Relaxed structures: amorphous Si42Al23Ba23Sr12 oxynitride with 44% N

A learned potential made each cell by melting and quenching, and DFT then relaxed it at 0 K.

A cell of the glass, with its volume free (Al10Ba10N24O30Si18Sr5), relaxed in r2SCAN+rVV10:
97
Lattice="11.1227 0 0 0 11.1227 0 0 0 11.1227" pbc="T T T"
N 4.614 2.318 0.029
N 7.305 11.047 0.025
Si 5.605 3.618 0.421
N 9.468 4.763 0.561
O 0.909 6.241 0.636
N 7.238 3.042 0.703
Sr 3.203 0.382 0.84
O 1.057 2.483 0.875
Ba 7.115 6.248 1.076
N 4.321 7.393 1.101
Si 10.684 5.65 1.324
Si 8.714 3.577 1.509
O 4.953 4.447 1.741
O 5.451 9.889 1.748
N 9.777 2.353 2.024
Ba 8.744 9.146 2.052
Si 0.276 2.861 2.249
O 10.076 6.815 2.321
Si 4.805 8.458 2.318
O 0.29 4.513 2.443
Ba 6.591 1.09 2.607
O 8.195 4.367 2.896
Ba 2.182 6.599 2.96
O 6.264 7.905 3.111
O 3.349 0.643 3.209
O 3.088 3.288 3.256
Si 4.551 4.057 3.339
O 3.681 8.707 3.431
N 0.773 1.841 3.541
Al 9.955 1.376 3.594
N 8.874 11.057 3.572
Si 2.487 1.844 3.89
N 5.792 3.198 4.009
O 4.262 5.449 4.205
Al 7.196 4.268 4.33
Sr 10.012 5.364 4.441
Si 6.695 7.662 4.704
O 9.403 2.497 4.821
N 7.343 6.109 4.934
O 1.222 5.201 5.032
O 7.596 8.968 5.203
Ba 4.642 10.311 5.239
O 0.649 7.784 5.329
Al 8.409 10.652 5.266
O 2.762 1.673 5.493
O 5.334 7.758 5.61
Ba 1.205 10.323 5.607
Al 4.437 6.195 5.836
Si 1.275 6.459 6.045
N 7.469 0.954 6.238
Si 8.531 2.364 6.185
N 7.779 3.897 6.16
O 9.887 10.614 6.193
Ba 5.085 2.63 6.479
Si 7.192 5.454 6.586
N 2.858 6.578 6.689
Ba 1.322 3.274 7.092
N 5.563 5.407 7.1
O 0.085 6.019 7.161
O 9.636 2.182 7.395
Ba 9.805 8.326 7.48
O 8.055 6.343 7.622
O 3.345 9.113 7.601
Al 9.998 0.442 7.748
N 5.668 10.464 7.655
Si 6.946 0.391 7.9
N 0.65 0.022 7.97
Si 2.951 7.576 8.112
Sr 6.334 8.11 8.057
N 8.414 10.712 8.516
N 3.884 3.564 8.719
Al 4.155 10.32 8.663
Al 4.831 5.128 8.823
Si 0.417 6.285 8.847
N 1.452 7.596 8.832
N 6.308 1.73 8.95
N 3.348 0.825 9.014
Ba 9.142 4.31 9.122
Si 1.615 0.702 9.151
O 0.737 4.766 9.219
N 4.191 6.919 9.22
Si 4.505 2.132 9.431
O 1.016 2.22 9.473
O 10.171 6.813 9.521
Si 8.778 10.845 10.221
N 9.37 1.366 10.309
O 5.77 4.824 10.394
N 4.255 9.57 10.353
Al 7.422 1.689 10.513
Si 4.579 7.881 10.621
O 6.347 8.163 10.602
O 1.119 0.077 10.69
Al 11.115 1.586 10.825
Sr 2.338 4.196 10.785
Sr 0.655 8.618 10.814
O 9.658 9.635 10.82
Al 5.949 9.878 11.114

A cell of the glass, with its volume free (Al10Ba10N24O31Si18Sr6), relaxed in r2SCAN+rVV10:
99
Lattice="11.397 0 0 0 11.397 0 0 0 11.397" pbc="T T T"
N 6.449 4.85 0.077
Ba 7.398 7.819 0.148
Sr 3.791 5.217 0.284
N 9.504 9.752 0.279
N 4.536 2.64 0.563
N 0.72 10.317 0.566
O 10.23 1.022 0.726
O 4.821 8.86 0.816
Si 10.548 10.779 1.125
Ba 11.299 7.6 1.346
Si 2.186 10.816 1.273
Ba 0.554 3.04 1.544
O 2.687 7.147 1.512
Sr 6.337 0.769 1.686
N 2.42 0.973 1.722
Ba 8.261 4.512 1.906
Si 3.713 8.319 1.953
Al 3.64 2.31 2.052
O 2.778 9.647 2.342
O 2.778 3.809 2.372
N 7.537 6.971 2.675
O 10.517 10.536 2.764
O 7.282 2.46 3.27
N 4.605 7.763 3.271
O 4.73 1.826 3.399
O 0.066 5.933 3.401
Si 6.167 7.238 3.48
O 10.331 3.54 3.649
O 7.05 10.599 3.566
Sr 2.572 5.713 3.659
Ba 9.394 1.19 4.109
Si 6.003 2.423 4.298
Ba 8.8 8.662 4.402
Si 11.139 4.711 4.456
Ba 1.245 9.521 4.728
O 5.579 3.807 4.979
Si 6.354 10.823 5.01
O 1.157 4.16 5.057
O 6.207 7.364 5.116
O 4.928 9.976 5.186
Al 4.629 8.224 5.343
O 2.971 7.372 5.352
N 6.248 1.143 5.471
Ba 2.976 2.42 5.478
O 10.29 5.2 5.794
O 2.247 11.292 6.131
N 10.736 7.918 6.303
N 7.37 10.487 6.367
O 8.891 1.422 6.644
O 8.364 6.816 6.589
Sr 6.456 5.288 6.7
Si 7.362 0.778 6.83
Si 9.93 6.473 6.799
N 10.869 10.6 6.848
Si 3.167 6.743 6.883
O 3.683 5.168 7.049
N 4.441 7.818 7.27
O 0.257 1.539 7.445
Si 10.526 9.103 7.414
Al 1.091 11.395 7.422
Ba 4.34 11.028 7.562
Al 10.127 0.716 7.684
O 1.775 6.833 7.661
Ba 0.518 3.907 7.843
Sr 7.324 8.594 7.952
O 3.033 2.531 8.051
N 6.902 1.291 8.36
N 10.353 6.061 8.42
Al 3.594 4.111 8.555
N 7.703 4.504 8.876
O 1.711 10.648 8.895
Si 4.756 7.692 8.982
N 9.805 8.855 8.962
N 6.124 6.735 9.23
Al 7.888 2.713 9.342
Al 1.908 6.651 9.395
N 5.077 9.282 9.427
N 9.98 0.312 9.499
N 5.085 3.982 9.552
O 2.26 4.89 9.602
Al 9.33 4.955 9.649
Si 10.489 7.272 9.673
Si 6.377 5.152 9.751
O 7.678 10.323 9.841
N 9.69 3.066 9.908
O 3.494 7.186 9.89
Al 6.75 0.459 9.978
N 0.695 7.844 10.124
Si 9.309 10.23 10.066
Sr 2.91 1.475 10.325
Al 1.324 9.641 10.3
Si 10.492 1.656 10.471
O 0.666 2.039 10.559
N 7.066 2.049 10.913
N 9.676 6.375 10.914
Si 4.601 9.842 10.884
O 5.342 11.29 10.996
Si 5.797 3.22 11.064
O 2.987 10.227 11.154

A cell of the glass, with its volume free (Al10Ba10N24O30Si18Sr5), relaxed in r2SCAN+rVV10:
97
Lattice="11.3524 0 0 0 11.3524 0 0 0 11.3524" pbc="T T T"
N 5.974 0.188 0.405
Si 10.473 7.424 0.609
Si 5.565 9.97 0.635
N 10.661 4.171 0.693
N 10.495 9.112 0.677
N 8.901 11.267 0.776
O 8.975 6.748 0.89
Ba 3.73 5.954 0.97
O 6.874 9.153 1.125
Ba 1.709 9.271 1.271
O 7.48 4.284 1.601
Si 0.361 5.094 1.564
N 0.353 6.763 1.632
O 6.494 6.843 1.814
O 4.392 9.78 1.775
Al 8.003 5.862 2.014
Al 9.473 9.929 1.953
Ba 8.963 2.411 2.323
N 1.713 4.445 2.305
Si 6.94 8.304 2.522
Sr 4.946 1.213 2.557
N 1.327 1.587 2.65
N 8.539 8.73 3.017
O 10.917 10.674 3.021
Si 2.087 3.069 3.188
O 3.03 8.254 3.381
Si 4.285 9.309 3.449
Si 0.203 0.724 3.45
O 3.665 3.027 3.498
O 6.872 2.176 3.725
N 8.159 6.05 3.778
N 5.839 8.573 3.79
Ba 5.689 4.976 4.019
O 10.412 4.066 4.175
Si 8.828 7.607 4.279
N 4.129 10.753 4.276
Ba 1.564 6.274 4.502
N 10.776 1.391 4.778
O 1.462 3.34 4.775
Al 9.396 5.322 4.886
N 10.297 7.058 4.942
Si 11.255 3.061 5.129
Al 6.771 2.141 5.458
Si 6.288 8.397 5.522
Ba 0.236 9.244 5.567
N 8 8.134 5.732
Si 4.821 10.923 5.813
O 5.427 7.028 5.948
O 5.543 1.03 6.044
O 6.013 3.624 6.007
Si 9.914 1.511 6.335
O 8.312 1.656 6.257
Ba 3.534 2.886 6.432
N 5.817 9.722 6.432
N 8.849 5.155 6.623
O 3 5.734 6.598
N 10.769 2.99 6.743
O 2.79 8.568 6.734
Al 9.14 6.992 6.79
O 3.578 11.185 6.939
Al 3.966 7.175 6.985
O 10.087 0.237 7.355
Al 10.338 4.802 7.592
Si 2.658 9.978 7.585
N 1.108 10.51 7.602
N 10.857 6.799 7.67
Sr 7.984 10.047 7.683
Ba 6.374 5.081 7.979
O 8.507 7.553 8.527
Si 11.169 10.823 8.575
O 4.511 3.148 8.708
N 4.513 7.21 8.734
Sr 1.75 6.17 8.996
Si 10.178 7.702 8.975
N 10.241 9.437 9.086
O 3.319 9.777 9.088
Ba 4.996 0.642 9.228
O 10.75 4.211 9.19
Sr 9.308 2.149 9.277
O 7.725 0.156 9.641
Si 3.942 8.376 9.749
N 11.066 0.44 9.963
O 8.256 4.729 10.221
Si 4.182 3.601 10.263
O 2.772 4.485 10.358
N 10.642 6.832 10.362
Al 9.989 5.062 10.568
Sr 7.027 7.152 10.571
O 5.18 9.069 10.658
O 2.812 7.836 10.799
Al 10.069 10.442 10.795
N 5.463 4.538 10.873
O 3.828 2.186 11.043
Ba 1.252 2.397 11.106
O 7.684 2.201 11.212
Si 7.557 0.523 11.258
Al 7.082 3.889 11.29

A cell of the glass, with its volume free (Al10Ba10N24O32Si19Sr5), relaxed in r2SCAN+rVV10:
100
Lattice="11.3871 0 0 0 11.3871 0 0 0 11.3871" pbc="T T T"
O 0.674 3.366 0.309
N 5.564 6.675 0.251
O 0.753 6.649 0.438
Al 0.198 10.344 0.415
Si 1.361 8.111 0.5
Al 8.266 10.496 0.461
O 2.976 8.132 0.681
N 0.965 0.513 0.812
N 7.639 8.735 0.771
Ba 3.78 10.88 0.929
N 3.742 2.179 1.367
Ba 2.572 5.146 1.52
Ba 9.769 6.716 1.472
Sr 8.048 2.505 1.827
N 5.836 4.415 1.799
N 0.704 9.086 1.82
N 8.132 0.12 1.947
Si 5.753 6.164 2.011
Si 7.28 8.432 2.48
Al 4.871 2.867 2.615
N 7.206 6.737 2.592
N 5.791 9.46 2.663
N 4.441 6.832 2.859
Ba 0.423 2.052 2.965
Al 6.764 11.081 3.084
Sr 10.103 10.601 3.197
Si 4.593 8.449 3.32
Si 1.554 8.733 3.283
O 3.137 9.338 3.271
N 5.948 1.512 3.459
O 1.498 4.135 3.642
N 8.452 8.936 3.583
O 1.595 7.19 3.689
O 9.422 3.402 3.762
O 4.071 3.766 4.025
Sr 7.177 4.764 4.324
O 0.848 9.65 4.49
Si 2.578 3.466 4.693
O 2.276 1.886 4.859
Al 6.972 1.306 4.952
O 4.82 8.437 4.984
N 7.165 10.909 4.997
Sr 3.756 6.093 5.101
N 10.342 1.243 5.187
Ba 0 5.859 5.218
Si 8.17 9.486 5.17
Si 9.483 2.713 5.263
O 8.859 6.162 5.301
Ba 3.854 11.316 5.251
N 9.786 9.875 5.756
N 7.862 2.551 5.867
Si 0.101 9.487 6.003
O 2.35 4.349 6.052
N 6.187 6.229 6.139
Si 5.784 7.879 6.249
Si 10.198 0.073 6.425
O 10.255 3.731 6.355
N 7.465 8.433 6.389
Si 7.866 6.647 6.469
O 0.517 8.091 6.701
N 0.37 10.854 7.001
Ba 1.108 2.059 7.445
O 4.865 8.39 7.451
O 9.145 0.507 7.604
Al 7.982 1.853 7.577
O 3.78 2.355 7.74
O 4.258 11.164 7.832
Al 9.778 4.476 7.907
N 8.632 6.05 7.929
Ba 2.587 9.174 8.303
Sr 6.421 9.96 8.349
Si 4.675 1.247 8.444
N 6.451 1.288 8.392
O 8.643 3.199 8.546
Ba 2.754 4.785 8.719
N 11.24 4.434 8.996
Ba 10.212 8.768 9.005
Si 8.125 6.364 9.523
O 3.153 7.074 9.527
O 7.16 7.712 9.611
O 11.207 1.905 10.007
Si 6.488 1.119 10.114
Al 8.168 3.54 10.164
O 7.257 5.055 10.207
N 4.777 1.155 10.253
O 2.414 2.032 10.306
Si 10.972 3.564 10.377
O 9.376 6.713 10.44
O 7.282 11.131 10.485
N 4.285 4.018 10.609
O 5.195 8.999 10.616
O 0.981 9.172 10.638
Al 4.085 7.572 10.846
O 7.163 2.37 10.927
Si 1.037 1.77 11.135
Si 3.891 2.46 11.092
Si 6.497 8.086 11.114
O 9.543 3.707 11.22
Al 5.715 4.798 11.284
O 9.928 10.189 11.336

A cell of the glass, with its volume free (Al10Ba10N24O30Si18Sr5), relaxed in r2SCAN+rVV10:
97
Lattice="11.2085 0 0 0 11.2085 0 0 0 11.2085" pbc="T T T"
Si 7.365 9.014 0.04
Si 9.907 7.043 0.156
Si 2.502 10.432 0.335
Al 0.163 1.409 0.372
Al 2.135 7.191 0.431
Si 8.556 0.486 0.466
O 7.69 1.867 0.91
N 7.602 10.434 0.864
O 2.001 9.016 0.996
O 6.795 7.934 1.218
O 10.011 0.731 1.271
O 1.292 2.311 1.345
O 2.894 0.133 1.607
Ba 0.596 4.739 1.64
Sr 4.933 6.387 1.789
N 9.526 6.973 1.874
Ba 10.714 9.567 1.972
O 4.153 2.445 2.211
N 9.07 4.162 2.239
N 2.327 6.689 2.227
Ba 5.44 10.8 2.218
Al 2.575 1.647 2.362
Al 7.817 2.904 2.445
Al 7.979 7.854 2.508
Al 2.441 8.486 2.726
O 6.284 3.717 3.027
Si 9.062 5.66 2.963
O 4.129 8.685 3.099
O 8.339 9.392 3.297
O 7.562 6.376 3.421
O 8.198 1.696 3.624
Si 4.998 2.828 3.572
N 1.453 9.553 3.838
N 2.426 1.261 4.109
O 5.709 1.429 4.187
O 1.454 3.76 4.214
O 9.97 5.751 4.341
Ba 10.535 2.264 4.589
O 6.076 9.309 4.594
Si 7.61 9.737 4.739
N 4.097 3.597 4.802
Sr 2.322 5.914 4.778
Al 4.398 8.921 4.833
Si 2.05 10.877 4.788
Si 7.239 1.416 4.935
Si 2.531 2.762 4.991
Sr 6.567 5.298 5.341
O 8.381 8.517 5.532
O 4.241 7.325 5.622
N 7.783 11.161 5.576
N 3.429 10.242 5.737
N 0.736 0.154 5.808
N 7.211 2.696 6.032
Ba 10.927 9.062 5.972
Al 10.164 5.571 6.098
O 0.565 6.17 6.561
N 2.155 2.534 6.686
N 9.792 3.9 6.711
O 9.027 6.595 7.027
Si 8.086 7.884 6.972
Si 1.343 1.065 7.076
Sr 4.898 3.036 7.125
O 6.539 7.401 7.084
Si 8.282 3.331 7.195
Al 4.723 7.404 7.326
Si 3.729 10.535 7.418
O 4.804 0.575 7.813
O 7.231 4.302 8.021
O 8.528 9.013 8.046
N 2.302 0.017 8.142
Sr 7.056 11.015 8.082
N 4.177 9.009 8.153
N 0.112 1.158 8.343
N 4.199 5.919 8.27
O 8.622 2.139 8.396
Ba 0.664 4.102 8.416
Ba 1.631 7.533 8.53
N 0.046 9.508 8.785
Si 0.891 10.907 9.091
Si 9.89 1.438 9.179
Al 9.581 9.512 9.443
Ba 7.085 6.484 9.472
Si 4.572 8.985 9.907
N 9.119 0.137 9.984
Si 3.93 5.914 9.954
N 6.276 8.976 9.966
Ba 3.634 1.599 10.061
O 10.458 2.461 10.401
O 2.363 5.474 10.464
O 9.584 5.691 10.535
Ba 8.079 3.773 10.616
N 3.751 7.556 10.6
N 3.903 10.361 10.649
N 1.209 0.094 10.76
O 5.117 5.137 10.806
N 8.976 8.383 10.775
O 0.342 7.265 11.198

A cell of the glass, with its volume free (Al10Ba10N24O30Si18Sr5), relaxed in r2SCAN+rVV10:
97
Lattice="11.3854 0 0 0 11.3854 0 0 0 11.3854" pbc="T T T"
Si 1.279 5.935 0.028
Al 9.804 8.916 0.004
Si 2.639 3.29 0.053
Al 7.313 1.56 0.431
O 1.564 11.264 0.426
O 6.51 0.041 0.639
Si 9.865 5.048 0.607
N 10.423 0.614 1.02
O 11.17 9.419 0.978
O 8.495 8.55 1.077
O 10.443 3.708 1.367
Si 4.979 7.132 1.467
Si 0.273 10.913 1.465
Sr 6.964 4.444 1.585
O 2.821 3.364 1.669
O 1.267 5.695 1.686
O 4.25 8.589 1.774
O 8.157 2.124 1.876
Al 9.922 2.146 1.945
N 9.222 5.983 1.867
N 6.533 6.858 1.991
O 4.037 5.978 2.219
Si 8.155 7.305 2.166
Ba 1.62 8.138 2.36
Al 2.664 4.915 2.553
Ba 8.277 10.699 2.746
N 0.778 10.883 3.046
Ba 4.069 1.566 3.056
O 10.56 2.024 3.592
O 6.042 3.452 3.581
Sr 10.656 4.639 3.794
N 8.36 7.998 3.763
Al 0.569 1.031 4.124
Sr 4.543 9.58 4.122
N 2.505 4.843 4.358
O 7.259 1.185 4.484
N 2.057 1.975 4.463
N 11.165 8.541 4.524
Si 0.713 9.967 4.627
Si 7.02 2.796 4.675
Sr 5.189 5.592 4.809
Si 9.678 7.918 4.861
N 2.293 9.389 4.945
O 8.425 3.603 5.071
O 6.89 10.142 5.069
O 5.53 7.845 5.184
Si 2.085 3.44 5.275
Al 7.194 8.339 5.264
O 9.967 6.327 5.472
N 0.105 11.272 5.612
Si 6.572 0.216 5.748
N 4.9 0.584 5.763
Ba 1.747 7.093 5.99
N 6.257 3.061 6.221
O 0.709 3.78 6.168
N 8.777 8.319 6.366
Ba 10.103 1.952 6.492
O 3.241 3.221 6.557
N 7.305 6.01 6.552
Al 4.658 2.2 6.695
Al 7.652 4.287 6.653
Si 8.873 6.613 6.8
Ba 2.55 11.186 6.895
N 7.502 0.61 7.153
Si 6.905 2.125 7.674
Ba 10.604 9.675 7.873
N 8.033 3.311 8.183
Sr 1.861 4.34 8.302
N 9.424 6.011 8.268
N 5.38 1.998 8.499
O 0.548 6.719 8.554
N 3.196 6.658 8.556
O 1.729 9.057 8.577
Si 1.902 7.551 9.176
O 2.545 0.369 9.446
Ba 6.988 6.208 9.36
Si 10.522 6.482 9.415
O 4.889 4.562 9.471
Ba 6.913 10.842 9.556
O 11.269 0.595 9.774
Si 5.199 2.996 9.905
Al 8.179 3.185 9.999
O 9.982 7.918 9.992
Al 3.83 5.89 10.087
Si 1.402 0.813 10.43
N 8.649 1.487 10.431
O 9.37 10.355 10.423
Si 9.916 0.493 10.771
O 3.913 2.505 10.813
N 2.45 4.829 10.797
N 11.049 5.607 10.841
Ba 3.493 9.618 10.825
O 1.375 2.376 10.912
N 6.531 2.976 10.922
O 8.653 4.617 10.935
N 1.821 7.475 10.908
O 4.862 6.88 11.179
